Relaxed structures: Pna21 ZnSiN2(010) on Pnma Sr2Si(100)

2 cells of ZnSiN2(010) on 1 of Sr2Si(100), with [100] along [010]; the film is strained by −2.1% and −4.8% in the plane and +2.8% along its normal. The learned potential PET-MAD placed the film on the substrate, for up to three pairs of terminations. DFT then relaxed up to 6 Å on each side of the interface, with the rest of the substrate held and the rest of the film rigid, and the same atoms of each slab alone.

The strained slab of Pna21 ZnSiN2(010) alone (48 N, 24 Si and 24 Zn atoms), relaxed in r2SCAN+rVV10:
96
Lattice="5.1204 0 0 0 9.5599 0 0 0 32" pbc="T T F"
N 0.801 1.202 6.926
N 0.801 5.982 6.926
Zn 4.142 0.507 7.228
Zn 4.142 5.287 7.228
Si 0.499 2.727 7.431
N 4.077 3.38 7.364
Si 0.499 7.507 7.431
N 4.077 8.16 7.364
N 1.535 3.391 8.609
N 1.535 8.171 8.609
Zn 1.441 0.575 8.723
Zn 1.441 5.355 8.723
Si 3.195 2.93 8.77
Si 3.195 7.71 8.77
N 3.312 1.232 8.955
N 3.312 6.012 8.955
N 3.83 3.621 10.223
N 3.83 8.401 10.223
Si 3.955 0.543 10.393
Zn 0.603 2.966 10.411
Si 3.955 5.323 10.393
Zn 0.603 7.745 10.411
N 0.503 0.982 10.557
N 0.503 5.762 10.557
N 3.057 0.99 11.812
N 3.057 5.77 11.812
Si 1.394 0.549 11.982
Zn 3.184 2.968 12.009
Si 1.394 5.329 11.982
Zn 3.184 7.748 12.009
N 1.29 3.627 12.164
N 1.29 8.407 12.164
N 0.747 1.233 13.422
N 0.747 6.013 13.422
Zn 3.968 0.58 13.579
Si 0.644 2.937 13.597
Zn 3.968 5.359 13.579
Si 0.644 7.716 13.597
N 4.104 3.38 13.777
N 4.104 8.16 13.777
N 1.543 3.381 15.015
N 1.543 8.161 15.015
Zn 1.408 0.58 15.212
Si 3.204 2.937 15.195
Zn 1.408 5.36 15.212
Si 3.204 7.716 15.195
N 3.307 1.232 15.367
N 3.307 6.012 15.367
N 3.853 3.621 16.63
N 3.853 8.4 16.63
Si 3.949 0.545 16.804
Zn 0.622 2.967 16.791
Si 3.949 5.325 16.804
Zn 0.622 7.747 16.791
N 0.488 0.989 16.988
N 0.488 5.769 16.988
N 3.047 0.99 18.218
N 3.047 5.77 18.218
Si 1.389 0.545 18.403
Zn 3.183 2.967 18.419
Si 1.389 5.325 18.403
Zn 3.183 7.747 18.419
N 1.294 3.621 18.579
N 1.294 8.401 18.579
N 0.747 1.233 19.839
N 0.747 6.013 19.839
Zn 3.973 0.578 19.983
Si 0.645 2.937 20.016
Zn 3.973 5.358 19.983
Si 0.645 7.717 20.016
N 4.104 3.38 20.183
N 4.104 8.16 20.183
N 1.539 3.371 21.44
N 1.539 8.151 21.44
Zn 1.433 0.573 21.585
Si 3.206 2.932 21.6
Zn 1.433 5.353 21.585
Si 3.206 7.712 21.6
N 3.326 1.227 21.769
N 3.326 6.007 21.769
N 3.849 3.617 23.039
N 3.849 8.397 23.039
Si 3.962 0.538 23.218
Si 3.962 5.318 23.218
Zn 0.598 2.966 23.27
Zn 0.598 7.746 23.27
N 0.499 1.004 23.384
N 0.499 5.784 23.384
Si 1.54 0.339 24.549
Si 1.54 5.119 24.549
N 3.084 0.988 24.625
N 3.084 5.768 24.625
Zn 2.998 2.889 24.749
Zn 2.998 7.669 24.749
N 1.233 3.601 25.073
N 1.233 8.381 25.073

The interface (48 N, 36 Si, 24 Sr and 24 Zn atoms), relaxed in r2SCAN+rVV10:
132
Lattice="5.1204 0 0 0 9.5599 0 0 0 56" pbc="T T F"
Sr 1.281 7.679 6.535
Sr 1.278 3.753 7.028
Si 3.845 5.834 7.798
Si 1.282 0.947 8.221
Sr 3.843 8.96 8.877
Sr 3.846 3.102 9.859
Sr 1.287 6.441 10.203
Sr 1.279 0.728 11.372
Si 1.28 3.799 12.137
Si 3.84 8.579 12.081
Sr 3.84 5.524 12.902
Sr 3.84 1.676 13.977
Sr 1.28 7.883 14.286
Sr 1.28 4.036 15.361
Si 3.84 5.761 16.126
Si 1.28 0.981 16.183
Sr 3.84 8.816 16.947
Sr 3.84 3.103 18.022
Sr 1.28 6.456 18.332
Sr 1.28 0.744 19.407
Si 1.28 3.799 20.228
Si 3.84 8.579 20.171
Sr 3.84 5.524 20.993
Sr 3.84 1.676 22.068
Sr 1.28 7.883 22.377
Sr 1.28 4.036 23.452
Si 3.84 5.761 24.217
Si 1.28 0.981 24.273
Sr 3.835 8.799 25.008
Sr 3.899 3.188 26.171
Sr 1.399 6.439 26.588
Sr 1.31 0.635 27.384
Si 1.34 3.694 28.14
Si 3.696 8.527 28.208
Sr 4.189 5.667 29.731
Sr 4.399 1.468 29.956
Zn 1.776 3.78 30.412
Zn 2.383 8.627 30.391
N 2.819 6.966 31.331
N 2.84 2.429 31.427
N 1.019 0.147 31.651
N 0.792 4.933 31.695
Si 1.42 6.439 31.982
Si 1.542 1.673 32.069
N 0.476 7.323 33.041
N 0.486 2.533 33.059
Zn 3.752 1.914 33.249
Si 0.292 4.249 33.221
Zn 3.723 6.66 33.17
Si 0.355 9.033 33.151
N 3.862 9.502 33.39
N 3.814 4.707 33.457
N 1.248 4.705 34.614
N 1.286 9.484 34.573
Si 2.915 4.27 34.815
Si 2.958 9.045 34.767
Zn 1.132 1.88 34.927
Zn 1.134 6.681 34.899
N 3.007 2.56 35.006
N 3.029 7.338 34.971
N 3.554 0.163 36.252
N 3.534 4.953 36.279
Si 3.649 1.864 36.437
Zn 0.317 4.312 36.403
Si 3.648 6.656 36.426
Zn 0.343 9.086 36.384
N 0.186 2.327 36.619
N 0.19 7.107 36.612
N 2.748 2.321 37.843
N 2.748 7.101 37.843
Si 1.089 1.876 38.028
Zn 2.883 4.299 38.044
Si 1.089 6.656 38.028
Zn 2.883 9.079 38.044
N 0.994 0.173 38.204
N 0.994 4.953 38.204
N 0.447 2.564 39.464
N 0.447 7.344 39.464
Zn 3.669 1.911 39.621
Si 0.345 4.268 39.639
Zn 3.669 6.691 39.621
Si 0.345 9.048 39.639
N 3.804 4.712 39.819
N 3.804 9.492 39.819
N 1.243 4.713 41.058
N 1.243 9.493 41.058
Si 2.904 4.268 41.237
Si 2.904 9.048 41.237
Zn 1.109 1.911 41.254
Zn 1.109 6.691 41.254
N 3.008 2.563 41.409
N 3.008 7.343 41.409
N 3.554 0.172 42.672
N 3.554 4.952 42.672
Si 3.649 1.876 42.846
Zn 0.323 4.298 42.833
Si 3.649 6.656 42.846
Zn 0.323 9.078 42.833
N 0.188 2.32 43.03
N 0.188 7.1 43.03
N 2.748 2.321 44.26
N 2.748 7.101 44.26
Si 1.09 1.873 44.445
Si 1.09 6.653 44.445
Zn 2.884 4.299 44.455
Zn 2.884 9.079 44.455
N 0.991 0.168 44.613
N 0.991 4.948 44.613
N 0.453 2.554 45.887
N 0.453 7.334 45.887
Zn 3.681 1.907 45.992
Zn 3.681 6.687 45.992
Si 0.349 4.26 46.05
Si 0.349 9.04 46.05
N 3.805 4.709 46.224
N 3.805 9.489 46.224
N 1.245 4.707 47.466
N 1.245 9.487 47.466
Zn 1.144 1.898 47.717
Si 2.899 4.282 47.654
Zn 1.144 6.678 47.717
Si 2.899 9.062 47.654
N 2.998 2.573 47.804
N 2.998 7.353 47.804
Si 3.926 1.785 48.969
Si 3.926 6.565 48.969
N 3.545 0.178 49.086
N 3.545 4.958 49.086
Zn 0.251 4.198 49.203
Zn 0.251 8.978 49.203
N 0.27 2.313 49.493
N 0.27 7.093 49.493

The strained slab of Pna21 ZnSiN2(010) alone (48 N, 24 Si and 24 Zn atoms), relaxed in r2SCAN+rVV10:
96
Lattice="5.1204 0 0 0 9.5599 0 0 0 32" pbc="T T F"
N 2.851 2.303 6.935
N 2.851 7.083 6.935
Zn 2.835 4.197 7.218
Zn 2.835 8.976 7.218
N 1.001 0.174 7.342
N 1.001 4.954 7.342
Si 1.38 1.78 7.447
Si 1.38 6.559 7.447
N 0.454 2.571 8.622
N 0.454 7.351 8.622
Zn 3.714 1.896 8.719
Zn 3.714 6.676 8.719
Si 0.348 4.279 8.77
Si 0.348 9.059 8.77
N 3.812 4.705 8.962
N 3.812 9.484 8.962
N 1.251 4.703 10.207
N 1.251 9.483 10.207
Zn 1.129 1.902 10.438
Si 2.917 4.258 10.381
Zn 1.129 6.682 10.438
Si 2.917 9.038 10.381
N 3.024 2.555 10.547
N 3.024 7.335 10.547
N 3.561 0.168 11.82
N 3.561 4.948 11.82
Si 3.66 1.871 11.988
Zn 0.337 4.295 11.979
Si 3.66 6.651 11.988
Zn 0.337 9.075 11.979
N 0.2 2.317 12.178
N 0.2 7.096 12.178
N 2.761 2.316 13.405
N 2.761 7.096 13.405
Si 1.103 1.871 13.59
Zn 2.897 4.293 13.605
Si 1.103 6.651 13.59
Zn 2.897 9.073 13.605
N 1.008 0.167 13.765
N 1.008 4.947 13.765
N 0.461 2.559 15.026
N 0.461 7.339 15.026
Zn 3.682 1.905 15.183
Si 0.359 4.262 15.201
Zn 3.682 6.685 15.183
Si 0.359 9.042 15.201
N 3.818 4.706 15.381
N 3.818 9.486 15.381
N 1.257 4.707 16.619
N 1.257 9.487 16.619
Zn 1.122 1.906 16.816
Si 2.918 4.262 16.798
Zn 1.122 6.686 16.816
Si 2.918 9.042 16.798
N 3.021 2.558 16.971
N 3.021 7.338 16.971
N 3.567 0.167 18.234
N 3.567 4.946 18.234
Si 3.663 1.871 18.408
Zn 0.336 4.293 18.395
Si 3.663 6.651 18.408
Zn 0.336 9.073 18.395
N 0.202 2.314 18.592
N 0.202 7.094 18.592
N 2.761 2.316 19.822
N 2.761 7.096 19.822
Si 1.103 1.867 20.007
Zn 2.898 4.294 20.017
Si 1.103 6.647 20.007
Zn 2.898 9.074 20.017
N 1.005 0.163 20.175
N 1.005 4.943 20.175
N 0.467 2.549 21.448
N 0.467 7.329 21.448
Zn 3.694 1.901 21.554
Si 0.363 4.254 21.612
Zn 3.694 6.681 21.554
Si 0.363 9.034 21.612
N 3.819 4.703 21.785
N 3.819 9.483 21.785
N 1.258 4.702 23.028
N 1.258 9.482 23.028
Si 2.913 4.277 23.216
Si 2.913 9.057 23.216
Zn 1.157 1.892 23.279
Zn 1.157 6.672 23.279
N 3.012 2.568 23.365
N 3.012 7.348 23.365
Si 3.939 1.779 24.53
Si 3.939 6.559 24.53
N 3.559 0.173 24.648
N 3.559 4.953 24.648
Zn 0.264 4.193 24.764
Zn 0.264 8.973 24.764
N 0.283 2.307 25.055
N 0.283 7.087 25.055
